Relaxed structures from a DFT study of CCHC adsorbed on Ir(111)

They can include metastable forms and reference structures, such as a clean host or a free molecule. Learned potentials proposed many of the starting structures, and made any amorphous part.

A slab (C3HIr96), relaxed in rev-vdW-DF2 with the first 64 atoms held:
100
Lattice="10.9144 0 0 -5.4572 9.4522 0 0 0 27.5" pbc="T T F"
Ir 1.364 0.788 6
Ir 4.093 0.788 6
Ir 6.822 0.788 6
Ir 9.55 0.788 6
Ir 0 3.151 6
Ir 2.729 3.151 6
Ir 5.457 3.151 6
Ir 8.186 3.151 6
Ir -1.364 5.514 6
Ir 1.364 5.514 6
Ir 4.093 5.514 6
Ir 6.822 5.514 6
Ir -2.729 7.877 6
Ir 0 7.877 6
Ir 2.729 7.877 6
Ir 5.457 7.877 6
Ir 0 0 8.228
Ir 2.729 0 8.228
Ir 5.457 0 8.228
Ir 8.186 0 8.228
Ir -1.364 2.363 8.228
Ir 1.364 2.363 8.228
Ir 4.093 2.363 8.228
Ir 6.822 2.363 8.228
Ir -2.729 4.726 8.228
Ir 0 4.726 8.228
Ir 2.729 4.726 8.228
Ir 5.457 4.726 8.228
Ir -4.093 7.089 8.228
Ir -1.364 7.089 8.228
Ir 1.364 7.089 8.228
Ir 4.093 7.089 8.228
Ir 0 1.575 10.456
Ir 2.729 1.575 10.456
Ir 5.457 1.575 10.456
Ir 8.186 1.575 10.456
Ir -1.364 3.938 10.456
Ir 1.364 3.938 10.456
Ir 4.093 3.938 10.456
Ir 6.822 3.938 10.456
Ir -2.729 6.301 10.456
Ir 0 6.301 10.456
Ir 2.729 6.301 10.456
Ir 5.457 6.301 10.456
Ir -4.093 8.665 10.456
Ir -1.364 8.665 10.456
Ir 1.364 8.665 10.456
Ir 4.093 8.665 10.456
Ir 1.364 0.788 12.684
Ir 4.093 0.788 12.684
Ir 6.822 0.788 12.684
Ir 9.55 0.788 12.684
Ir 0 3.151 12.684
Ir 2.729 3.151 12.684
Ir 5.457 3.151 12.684
Ir 8.186 3.151 12.684
Ir -1.364 5.514 12.684
Ir 1.364 5.514 12.684
Ir 4.093 5.514 12.684
Ir 6.822 5.514 12.684
Ir -2.729 7.877 12.684
Ir 0 7.877 12.684
Ir 2.729 7.877 12.684
Ir 5.457 7.877 12.684
Ir -1.362 2.368 14.898
Ir 1.359 2.359 14.892
Ir 4.1 2.359 14.893
Ir 6.826 2.368 14.905
Ir -2.721 4.734 14.897
Ir 0.009 4.747 14.926
Ir 2.737 4.712 14.884
Ir 5.466 4.746 14.916
Ir -1.351 7.085 14.924
Ir 1.358 7.094 14.874
Ir 4.106 7.089 14.874
Ir 6.813 7.082 14.92
Ir -2.727 9.436 14.899
Ir 0 9.442 14.886
Ir 2.73 9.434 14.928
Ir 5.463 9.438 14.892
Ir 2.747 6.183 17.035
Ir 0.005 1.567 17.081
Ir 2.737 1.567 17.08
Ir 5.473 1.566 17.085
Ir 8.195 1.613 17.085
Ir 1.377 3.874 17.072
Ir 4.115 3.872 17.07
Ir -1.348 3.952 17.09
Ir 6.83 3.954 17.094
Ir -2.716 6.29 17.105
Ir -4.051 8.677 17.08
Ir -1.388 8.684 17.081
Ir 1.366 8.739 17.158
Ir 4.101 8.746 17.162
Ir 0.012 6.301 17.258
Ir 5.475 6.3 17.262
C 1.524 7.197 18.404
C 3.972 7.199 18.405
C 2.747 6.754 19.093
H 2.748 6.004 19.89

A slab (C3HIr96), relaxed in rev-vdW-DF2 with the first 64 atoms held:
100
Lattice="10.9144 0 0 -5.4572 9.4522 0 0 0 27.5" pbc="T T F"
Ir 1.364 0.788 6
Ir 4.093 0.788 6
Ir 6.822 0.788 6
Ir 9.55 0.788 6
Ir 0 3.151 6
Ir 2.729 3.151 6
Ir 5.457 3.151 6
Ir 8.186 3.151 6
Ir -1.364 5.514 6
Ir 1.364 5.514 6
Ir 4.093 5.514 6
Ir 6.822 5.514 6
Ir -2.729 7.877 6
Ir 0 7.877 6
Ir 2.729 7.877 6
Ir 5.457 7.877 6
Ir 0 0 8.228
Ir 2.729 0 8.228
Ir 5.457 0 8.228
Ir 8.186 0 8.228
Ir -1.364 2.363 8.228
Ir 1.364 2.363 8.228
Ir 4.093 2.363 8.228
Ir 6.822 2.363 8.228
Ir -2.729 4.726 8.228
Ir 0 4.726 8.228
Ir 2.729 4.726 8.228
Ir 5.457 4.726 8.228
Ir -4.093 7.089 8.228
Ir -1.364 7.089 8.228
Ir 1.364 7.089 8.228
Ir 4.093 7.089 8.228
Ir 0 1.575 10.456
Ir 2.729 1.575 10.456
Ir 5.457 1.575 10.456
Ir 8.186 1.575 10.456
Ir -1.364 3.938 10.456
Ir 1.364 3.938 10.456
Ir 4.093 3.938 10.456
Ir 6.822 3.938 10.456
Ir -2.729 6.301 10.456
Ir 0 6.301 10.456
Ir 2.729 6.301 10.456
Ir 5.457 6.301 10.456
Ir -4.093 8.665 10.456
Ir -1.364 8.665 10.456
Ir 1.364 8.665 10.456
Ir 4.093 8.665 10.456
Ir 1.364 0.788 12.684
Ir 4.093 0.788 12.684
Ir 6.822 0.788 12.684
Ir 9.55 0.788 12.684
Ir 0 3.151 12.684
Ir 2.729 3.151 12.684
Ir 5.457 3.151 12.684
Ir 8.186 3.151 12.684
Ir -1.364 5.514 12.684
Ir 1.364 5.514 12.684
Ir 4.093 5.514 12.684
Ir 6.822 5.514 12.684
Ir -2.729 7.877 12.684
Ir 0 7.877 12.684
Ir 2.729 7.877 12.684
Ir 5.457 7.877 12.684
Ir 2.724 0 14.896
Ir 10.911 0.004 14.912
Ir -1.355 2.363 14.878
Ir 1.363 2.365 14.889
Ir 4.09 2.37 14.897
Ir 6.813 2.373 14.89
Ir 0.007 4.714 14.891
Ir 2.74 4.729 14.904
Ir 5.476 4.723 14.925
Ir 8.19 4.708 14.915
Ir -1.365 7.077 14.896
Ir 1.374 7.08 14.897
Ir 4.102 7.105 14.925
Ir 6.817 7.084 14.909
Ir 0.003 9.449 14.897
Ir 2.737 9.439 14.893
Ir 8.061 1.498 17.07
Ir 2.712 1.579 17.081
Ir 5.391 1.556 17.071
Ir 1.374 3.93 17.072
Ir 4.111 3.929 17.088
Ir -2.728 6.332 17.085
Ir 0.009 6.265 17.074
Ir 2.736 6.307 17.087
Ir 5.464 6.295 17.098
Ir -4.046 8.635 17.09
Ir -1.354 8.649 17.081
Ir 1.328 8.61 17.073
Ir 0.058 1.557 17.166
Ir -1.337 3.973 17.169
Ir 6.832 3.93 17.279
Ir 4.106 8.662 17.27
C 9.579 0.956 18.441
C 8.351 3.079 18.445
C 8.57 1.786 19.116
H 7.935 1.416 19.925
